Relaxed structures: BaCaCdAs2

Films of BaCaCdAs2 with (100) faces were cut to different thicknesses. Each has the bulk's composition, and bare surfaces. Indices refer to the conventional cell of the ordered crystal (Cmc21). The in-plane lattice was held at the bulk's, and all atoms relaxed.

BaCaCdAs2 (Cmc21), relaxed in r2SCAN+rVV10:
{"group": "Cmc2_1", "cell": {"a": 4.44, "b": 17.763, "c": 7.097}, "sites": [["As", "4a", 0, 0.1673, 0.5292], ["As", "4a", 0, 0.4441, 0.5219], ["Ba", "4a", 0, 0.198, 0.0013], ["Ca", "4a", 0, 0.0259, 0.3101], ["Cd", "4a", 0, 0.4053, 0.1405]]}

The (100) surface of BaCaCdAs2 (Cmc21), 4.4 Å film, relaxed in HSE06:
20
Lattice="7.1716 0 0 0 17.8336 0 0 0 15.2079" pbc="T T F"
Ca 6.069 7.409 4.472
Ca 2.483 10.425 4.472
As 3.574 7.952 5.4
As 7.16 9.882 5.4
As 0.091 5.319 6.034
As 3.677 12.515 6.034
Ba 3.434 4.86 6.278
Ba 7.02 12.973 6.278
Cd 1.198 7.699 6.373
Cd 4.784 10.134 6.373
Cd 4.784 1.218 8.835
Cd 1.198 16.616 8.835
Ba 7.02 4.057 8.93
Ba 3.434 13.777 8.93
As 3.677 3.598 9.174
As 0.091 14.235 9.174
As 7.16 0.965 9.807
As 3.574 16.869 9.807
Ca 2.483 1.508 10.736
Ca 6.069 16.326 10.736

The (100) surface of BaCaCdAs2 (Cmc21), 4.4 Å film, relaxed in PBEsol:
20
Lattice="7.0613 0 0 0 17.5688 0 0 0 15.2079" pbc="T T F"
Ca 5.973 7.332 4.544
Ca 2.442 10.237 4.544
As 3.543 7.83 5.585
As 0.013 9.739 5.585
As 0.055 5.183 6.027
As 3.586 12.386 6.027
Ba 3.405 4.741 6.269
Ba 6.935 12.828 6.269
Cd 1.168 7.514 6.456
Cd 4.699 10.055 6.456
Cd 4.699 1.271 8.752
Cd 1.168 16.298 8.752
Ba 6.935 4.044 8.939
Ba 3.405 13.525 8.939
As 3.586 3.601 9.181
As 0.055 13.967 9.181
As 0.013 0.955 9.623
As 3.543 16.614 9.623
Ca 2.442 1.452 10.664
Ca 5.973 16.117 10.664

The (100) surface of BaCaCdAs2 (Cmc21), 4.4 Å film, relaxed in r2SCAN:
20
Lattice="7.1631 0 0 0 17.8362 0 0 0 15.2079" pbc="T T F"
Ca 6.052 7.442 4.528
Ca 2.47 10.395 4.528
As 3.583 7.955 5.516
As 0.001 9.881 5.516
As 0.071 5.298 6.021
As 3.652 12.538 6.021
Ba 3.449 4.827 6.264
Ba 7.03 13.01 6.264
Cd 1.195 7.654 6.411
Cd 4.776 10.182 6.411
Cd 4.776 1.264 8.796
Cd 1.195 16.572 8.796
Ba 7.03 4.092 8.944
Ba 3.449 13.745 8.944
As 3.652 3.62 9.186
As 0.071 14.217 9.186
As 0.001 0.963 9.692
As 3.583 16.873 9.692
Ca 2.47 1.476 10.68
Ca 6.052 16.36 10.68

The (100) surface of BaCaCdAs2 (Cmc21), 4.4 Å film, relaxed in r2SCAN+rVV10:
20
Lattice="7.1013 0 0 0 17.7589 0 0 0 15.2079" pbc="T T F"
Ca 6.003 7.417 4.52
Ca 2.452 10.342 4.52
As 3.554 7.919 5.554
As 0.003 9.84 5.554
As 0.049 5.257 6.013
As 3.6 12.502 6.013
Ba 3.447 4.793 6.259
Ba 6.998 12.966 6.259
Cd 1.171 7.602 6.441
Cd 4.722 10.157 6.441
Cd 4.722 1.278 8.766
Cd 1.171 16.481 8.766
Ba 6.998 4.087 8.948
Ba 3.447 13.672 8.948
As 3.6 3.623 9.195
As 0.049 14.136 9.195
As 0.003 0.96 9.654
As 3.554 16.799 9.654
Ca 2.452 1.462 10.688
Ca 6.003 16.297 10.688

The (100) surface of BaCaCdAs2 (Cmc21), 6.6 Å film, relaxed in HSE06:
30
Lattice="7.1716 0 0 0 17.8336 0 0 0 17.4157" pbc="T T F"
As 0.537 6.617 6.146
As 4.123 11.216 6.146
Ba 3.432 5.22 6.432
Ba 7.018 12.614 6.432
As 0.103 1.169 6.503
As 3.688 16.664 6.503
Cd 4.673 1.249 6.551
Cd 1.087 16.585 6.551
Ca 5.789 8.698 6.803
Ca 2.204 9.135 6.803
Ca 2.191 0.646 8.708
As 3.736 3.05 8.708
Ba 6.979 3.464 8.708
Cd 0.862 6.898 8.708
As 3.845 7.541 8.708
As 0.26 10.292 8.708
Cd 4.448 10.935 8.708
Ba 3.394 14.369 8.708
As 0.15 14.784 8.708
Ca 5.777 17.188 8.708
Ca 5.789 8.698 10.613
Ca 2.204 9.135 10.613
As 0.103 1.169 10.913
Cd 4.673 1.249 10.865
Cd 1.087 16.585 10.865
As 3.688 16.664 10.913
Ba 3.432 5.22 10.983
Ba 7.018 12.614 10.983
As 0.537 6.617 11.27
As 4.123 11.216 11.27

The (100) surface of BaCaCdAs2 (Cmc21), 6.6 Å film, relaxed in PBEsol:
30
Lattice="7.0613 0 0 0 17.5688 0 0 0 17.4157" pbc="T T F"
As 0.494 6.482 6.169
As 4.024 11.087 6.169
Ba 3.398 5.139 6.441
Ba 6.929 12.43 6.441
As 0.137 1.144 6.515
As 3.668 16.425 6.515
Cd 4.608 1.285 6.616
Cd 1.078 16.284 6.616
Ca 5.672 8.57 6.805
Ca 2.142 8.998 6.805
Ca 2.171 0.625 8.708
As 3.684 3.021 8.708
Ba 6.907 3.441 8.708
Cd 0.823 6.825 8.708
As 3.76 7.438 8.708
As 0.229 10.131 8.708
Cd 4.354 10.744 8.708
Ba 3.376 14.128 8.708
As 0.153 14.548 8.708
Ca 5.702 16.944 8.708
Ca 5.672 8.57 10.61
Ca 2.142 8.998 10.61
Cd 4.608 1.285 10.799
Cd 1.078 16.284 10.799
As 0.137 1.144 10.901
As 3.668 16.425 10.901
Ba 3.398 5.139 10.975
Ba 6.929 12.43 10.975
As 0.494 6.482 11.246
As 4.024 11.087 11.246

The (100) surface of BaCaCdAs2 (Cmc21), 6.6 Å film, relaxed in r2SCAN:
30
Lattice="7.1631 0 0 0 17.8362 0 0 0 17.4157" pbc="T T F"
As 0.525 6.613 6.155
As 4.106 11.224 6.155
Ba 3.446 5.212 6.413
Ba 7.027 12.624 6.413
As 0.102 1.161 6.513
As 3.684 16.676 6.513
Cd 4.666 1.261 6.581
Cd 1.085 16.575 6.581
Ca 5.779 8.703 6.819
Ca 2.198 9.133 6.819
Ca 2.185 0.653 8.708
As 3.721 3.054 8.708
Ba 6.982 3.486 8.708
Cd 0.861 6.894 8.708
As 3.842 7.543 8.708
As 0.26 10.293 8.708
Cd 4.442 10.943 8.708
Ba 3.4 14.35 8.708
As 0.14 14.782 8.708
Ca 5.767 17.184 8.708
Ca 5.779 8.703 10.597
Ca 2.198 9.133 10.597
Cd 4.666 1.261 10.835
Cd 1.085 16.575 10.835
As 0.102 1.161 10.903
As 3.684 16.676 10.903
Ba 3.446 5.212 11.003
Ba 7.027 12.624 11.003
As 0.525 6.613 11.26
As 4.106 11.224 11.26

The (100) surface of BaCaCdAs2 (Cmc21), 6.6 Å film, relaxed in r2SCAN+rVV10:
30
Lattice="7.1013 0 0 0 17.7589 0 0 0 17.4157" pbc="T T F"
As 0.489 6.557 6.163
As 4.04 11.202 6.163
Ba 3.441 5.185 6.409
Ba 6.992 12.574 6.409
As 0.122 1.16 6.517
As 3.673 16.598 6.517
Cd 4.629 1.271 6.588
Cd 1.078 16.488 6.588
Ca 5.709 8.671 6.809
Ca 2.158 9.088 6.809
Ca 2.174 0.638 8.708
As 3.692 3.046 8.708
Ba 6.951 3.489 8.708
Cd 0.837 6.876 8.708
As 3.79 7.517 8.708
As 0.239 10.242 8.708
Cd 4.388 10.883 8.708
Ba 3.4 14.27 8.708
As 0.141 14.712 8.708
Ca 5.725 17.121 8.708
Ca 5.709 8.671 10.607
Ca 2.158 9.088 10.607
Cd 4.629 1.271 10.828
Cd 1.078 16.488 10.828
As 0.122 1.16 10.899
As 3.673 16.598 10.899
Ba 3.441 5.185 11.007
Ba 6.992 12.574 11.007
As 0.489 6.557 11.253
As 4.04 11.202 11.253

The (100) surface of BaCaCdAs2 (Cmc21), 8.8 Å film, relaxed in HSE06:
40
Lattice="7.1716 0 0 0 17.8336 0 0 0 19.6236" pbc="T T F"
As 0.467 6.529 6.323
As 4.052 11.305 6.323
Ba 3.48 5.403 6.5
Ba 7.066 12.43 6.5
As 0.138 1.106 6.573
Cd 4.703 1.323 6.564
Cd 1.117 16.511 6.564
As 3.724 16.728 6.573
Ca 5.736 8.648 6.859
Ca 2.15 9.186 6.859
Ba 7.078 3.671 8.407
Ba 3.492 14.163 8.407
As 3.768 3.099 8.536
As 0.183 14.735 8.536
Ca 2.216 0.627 8.679
Ca 5.802 17.206 8.679
As 3.737 7.767 8.802
As 0.151 10.066 8.802
Cd 0.993 7.116 8.877
Cd 4.579 10.718 8.877
Cd 4.579 1.801 10.747
Cd 0.993 16.032 10.747
As 0.151 1.15 10.822
As 3.737 16.684 10.822
Ca 5.802 8.289 10.944
Ca 2.216 9.544 10.944
As 0.183 5.818 11.087
As 3.768 12.016 11.087
Ba 3.492 5.246 11.217
Ba 7.078 12.588 11.217
Ca 2.15 0.269 12.764
Ca 5.736 17.565 12.764
Ba 7.066 3.513 13.123
Cd 1.117 7.594 13.06
As 3.724 7.811 13.05
As 0.138 10.023 13.05
Cd 4.703 10.24 13.06
Ba 3.48 14.32 13.123
As 4.052 2.388 13.301
As 0.467 15.445 13.301

The (100) surface of BaCaCdAs2 (Cmc21), 8.8 Å film, relaxed in PBEsol:
40
Lattice="7.0613 0 0 0 17.5688 0 0 0 19.6236" pbc="T T F"
As 0.45 6.404 6.342
As 3.981 11.165 6.342
Ba 3.456 5.314 6.523
Ba 6.987 12.255 6.523
As 0.153 1.086 6.61
As 3.684 16.483 6.61
Cd 4.622 1.349 6.656
Cd 1.092 16.22 6.656
Ca 5.643 8.529 6.853
Ca 2.112 9.04 6.853
Ba 6.97 3.634 8.421
Ba 3.439 13.934 8.421
As 3.688 3.079 8.586
As 0.157 14.489 8.586
Ca 2.185 0.613 8.711
Ca 5.715 16.956 8.711
As 3.686 7.651 8.801
As 0.155 9.918 8.801
Cd 0.966 7.03 8.869
Cd 4.497 10.539 8.869
As 0.155 1.134 10.822
Cd 4.497 1.754 10.755
Cd 0.966 15.815 10.755
As 3.686 16.435 10.822
Ca 5.715 8.172 10.913
Ca 2.185 9.397 10.913
As 0.157 5.705 11.038
As 3.688 11.864 11.038
Ba 3.439 5.15 11.202
Ba 6.97 12.419 11.202
Ca 2.112 0.256 12.771
Ca 5.643 17.313 12.771
Cd 1.092 7.435 12.968
As 3.684 7.698 13.014
As 0.153 9.871 13.014
Cd 4.622 10.134 12.968
Ba 6.987 3.471 13.1
Ba 3.456 14.098 13.1
As 3.981 2.381 13.281
As 0.45 15.188 13.281

The (100) surface of BaCaCdAs2 (Cmc21), 8.8 Å film, relaxed in r2SCAN:
40
Lattice="7.1631 0 0 0 17.8362 0 0 0 19.6236" pbc="T T F"
As 0.457 6.529 6.328
As 4.038 11.308 6.328
Ba 3.49 5.394 6.478
Ba 7.072 12.443 6.478
As 0.14 1.098 6.583
Cd 4.7 1.33 6.593
Cd 1.118 16.506 6.593
As 3.722 16.738 6.583
Ca 5.725 8.651 6.871
Ca 2.143 9.186 6.871
Ba 7.075 3.68 8.405
Ba 3.493 14.156 8.405
As 3.753 3.102 8.545
As 0.171 14.734 8.545
Ca 2.215 0.631 8.688
Ca 5.797 17.206 8.688
As 3.732 7.768 8.802
As 0.151 10.069 8.802
Cd 0.992 7.117 8.875
Cd 4.573 10.72 8.875
Cd 4.573 1.801 10.748
Cd 0.992 16.035 10.748
As 0.151 1.151 10.822
As 3.732 16.686 10.822
Ca 5.797 8.288 10.936
Ca 2.215 9.549 10.936
As 0.171 5.816 11.078
As 3.753 12.02 11.078
Ba 3.493 5.238 11.219
Ba 7.075 12.598 11.219
Ca 2.143 0.267 12.753
Ca 5.725 17.569 12.753
Cd 1.118 7.588 13.031
As 3.722 7.82 13.041
As 0.14 10.016 13.041
Cd 4.7 10.248 13.031
Ba 7.072 3.524 13.146
Ba 3.49 14.312 13.146
As 4.038 2.39 13.296
As 0.457 15.447 13.296

The (100) surface of BaCaCdAs2 (Cmc21), 8.8 Å film, relaxed in r2SCAN+rVV10:
40
Lattice="7.1013 0 0 0 17.7589 0 0 0 19.6236" pbc="T T F"
As 0.438 6.486 6.333
As 3.989 11.273 6.333
Ba 3.492 5.366 6.48
Ba 7.043 12.393 6.48
As 0.146 1.097 6.583
Cd 4.649 1.34 6.603
Cd 1.098 16.418 6.603
As 3.697 16.662 6.583
Ca 5.668 8.625 6.862
Ca 2.117 9.134 6.862
Ba 7.03 3.664 8.415
Ba 3.479 14.095 8.415
As 3.707 3.094 8.558
As 0.157 14.665 8.558
Ca 2.194 0.615 8.692
Ca 5.745 17.144 8.692
As 3.701 7.733 8.804
As 0.15 10.026 8.804
Cd 0.973 7.089 8.874
Cd 4.524 10.67 8.874
Cd 4.524 1.791 10.749
Cd 0.973 15.968 10.749
As 0.15 1.147 10.819
As 3.701 16.612 10.819
Ca 5.745 8.265 10.932
Ca 2.194 9.494 10.932
As 0.157 5.785 11.066
As 3.707 11.974 11.066
Ba 3.479 5.215 11.209
Ba 7.03 12.543 11.209
Ca 2.117 0.255 12.762
Ca 5.668 17.504 12.762
Cd 1.098 7.539 13.021
As 3.697 7.782 13.04
As 0.146 9.976 13.04
Cd 4.649 10.22 13.021
Ba 7.043 3.513 13.144
Ba 3.492 14.245 13.144
As 3.989 2.394 13.291
As 0.438 15.365 13.291
